Relaxed structures: Fm-3m Cu(111) on Im-3m Nb(110)

11 cells of Cu(111) on 8 of Nb(110), with [2-31] along [001]; the film is strained by +3.9% and −2.6% in the plane and −0.2% along its normal. The learned potential PET-MAD placed the film on the substrate, for up to three pairs of terminations. DFT then relaxed up to 6 Å on each side of the interface, with the rest of the substrate held and the rest of the film rigid, and the same atoms of each slab alone.

The interface (Cu66Nb40), relaxed in r2SCAN+rVV10:
106
Lattice="3.8039 5.3795 0 -7.6077 5.3795 0 0 0 35.84" pbc="T T F"
Nb -0.954 2.686 7.086
Nb 1.899 2.686 7.086
Nb -4.757 5.376 7.086
Nb -1.904 5.376 7.086
Nb 0.949 5.376 7.086
Nb 3.801 5.376 7.086
Nb -2.855 8.065 7.086
Nb -0.003 8.065 7.086
Nb 0.949 1.343 9.311
Nb -2.855 4.033 9.311
Nb -0.002 4.033 9.311
Nb 2.851 4.033 9.311
Nb -3.806 6.723 9.311
Nb -0.953 6.723 9.311
Nb 1.9 6.723 9.311
Nb -1.904 9.413 9.311
Nb 0 0 11.658
Nb -3.804 2.69 11.658
Nb -0.951 2.69 11.658
Nb 1.902 2.69 11.658
Nb -4.755 5.38 11.658
Nb -1.902 5.38 11.658
Nb 0.951 5.38 11.658
Nb -2.853 8.069 11.658
Nb 0.003 4.03 13.948
Nb 1.895 6.716 13.946
Nb 0.939 1.33 13.973
Nb -2.852 4.047 13.965
Nb -3.795 6.719 13.99
Nb -0.947 6.743 13.959
Nb -4.757 9.391 13.967
Nb -1.912 9.419 13.991
Nb 1.84 2.642 16.246
Nb -3.754 2.721 16.245
Nb 0.939 5.361 16.232
Nb -0.97 2.686 16.256
Nb -4.747 5.381 16.27
Nb -1.823 5.385 16.267
Nb 3.709 5.366 16.28
Nb -2.832 8.06 16.318
Cu -2.347 3.295 18.533
Cu 2.362 3.873 18.5
Cu -0.182 4.53 18.49
Cu 1.948 6.302 18.472
Cu -0.646 6.943 18.491
Cu 0.307 2.167 18.561
Cu -4.718 4.069 18.582
Cu -2.782 5.681 18.639
Cu -4.982 6.729 18.598
Cu -6.899 5.158 18.692
Cu -2.969 8.113 18.819
Cu 0.492 6.04 20.549
Cu -1.248 2.181 20.581
Cu -3.684 3.092 20.622
Cu 0.84 3.617 20.588
Cu -1.6 4.598 20.596
Cu 2.897 5.127 20.609
Cu -4.074 5.562 20.68
Cu -6.439 6.556 20.689
Cu -1.935 7.006 20.689
Cu -4.429 8.045 20.707
Cu -2.283 9.469 20.744
Cu -0.304 1.079 22.678
Cu -2.693 2.041 22.652
Cu 1.767 2.544 22.703
Cu -0.628 3.518 22.655
Cu -3.034 4.491 22.666
Cu 1.442 4.982 22.652
Cu -5.475 5.476 22.717
Cu -0.949 5.951 22.67
Cu -3.396 6.943 22.693
Cu -1.299 8.397 22.704
Cu -3.764 9.397 22.701
Cu 0.349 2.441 24.72
Cu -2.071 3.419 24.72
Cu 2.424 3.908 24.72
Cu -4.492 4.397 24.72
Cu 0.004 4.886 24.72
Cu -6.913 5.376 24.72
Cu -2.417 5.865 24.72
Cu 2.079 6.354 24.72
Cu -4.838 6.843 24.72
Cu -0.342 7.332 24.72
Cu -2.763 8.31 24.72
Cu -1.093 2.328 26.746
Cu -3.514 3.306 26.746
Cu 0.982 3.795 26.746
Cu -5.935 4.284 26.746
Cu -1.439 4.773 26.746
Cu 3.056 5.262 26.746
Cu -3.86 5.751 26.746
Cu 0.636 6.24 26.746
Cu -6.28 6.729 26.746
Cu -1.785 7.218 26.746
Cu -4.206 8.196 26.746
Cu -0.116 1.236 28.763
Cu -2.537 2.214 28.763
Cu -0.462 3.681 28.763
Cu -2.883 4.659 28.763
Cu 1.613 5.148 28.763
Cu -5.303 5.637 28.763
Cu -0.808 6.126 28.763
Cu -3.229 7.104 28.763
Cu -5.649 8.083 28.763
Cu -1.154 8.572 28.763
Cu -3.574 9.55 28.763

The strained slab of Fm-3m Cu(111) alone (Cu66), relaxed in r2SCAN+rVV10:
66
Lattice="3.8039 5.3795 0 -7.6077 5.3795 0 0 0 24" pbc="T T F"
Cu 0.181 2.258 6.95
Cu -2.24 3.236 6.949
Cu 2.257 3.724 6.946
Cu -4.66 4.213 6.949
Cu -0.167 4.702 6.949
Cu -7.082 5.191 6.949
Cu -2.585 5.681 6.948
Cu 1.908 6.169 6.949
Cu -5.008 6.659 6.947
Cu -0.512 7.148 6.949
Cu -2.931 8.126 6.948
Cu -1.265 2.146 8.963
Cu -3.685 3.126 8.964
Cu 0.812 3.615 8.963
Cu -1.61 4.592 8.965
Cu 2.886 5.081 8.967
Cu -4.031 5.572 8.965
Cu 0.463 6.06 8.964
Cu -6.453 6.548 8.964
Cu -1.956 7.038 8.964
Cu -4.378 8.015 8.964
Cu -2.301 9.482 8.965
Cu -0.289 1.06 10.988
Cu -2.709 2.038 10.987
Cu 1.783 2.528 10.987
Cu -0.633 3.503 10.987
Cu -3.055 4.483 10.988
Cu 1.437 4.972 10.989
Cu -5.477 5.462 10.988
Cu -0.982 5.95 10.988
Cu -3.402 6.927 10.986
Cu -1.328 8.396 10.988
Cu -3.749 9.372 10.987
Cu 0.339 2.417 13.01
Cu -2.082 3.395 13.01
Cu 2.414 3.884 13.01
Cu -4.502 4.373 13.01
Cu -0.007 4.863 13.01
Cu -6.923 5.352 13.01
Cu -2.428 5.841 13.01
Cu 2.068 6.33 13.01
Cu -4.848 6.819 13.01
Cu -0.353 7.308 13.01
Cu -2.773 8.286 13.01
Cu -1.104 2.304 15.037
Cu -3.525 3.282 15.037
Cu 0.971 3.771 15.037
Cu -5.945 4.26 15.037
Cu -1.45 4.749 15.037
Cu 3.046 5.238 15.037
Cu -3.87 5.727 15.037
Cu 0.625 6.216 15.037
Cu -6.291 6.705 15.037
Cu -1.796 7.194 15.037
Cu -4.216 8.172 15.037
Cu -0.127 1.212 17.054
Cu -2.547 2.19 17.054
Cu -0.473 3.657 17.054
Cu -2.893 4.635 17.054
Cu 1.602 5.124 17.054
Cu -5.314 5.613 17.054
Cu -0.818 6.102 17.054
Cu -3.239 7.081 17.054
Cu -5.66 8.059 17.054
Cu -1.164 8.548 17.054
Cu -3.585 9.526 17.054
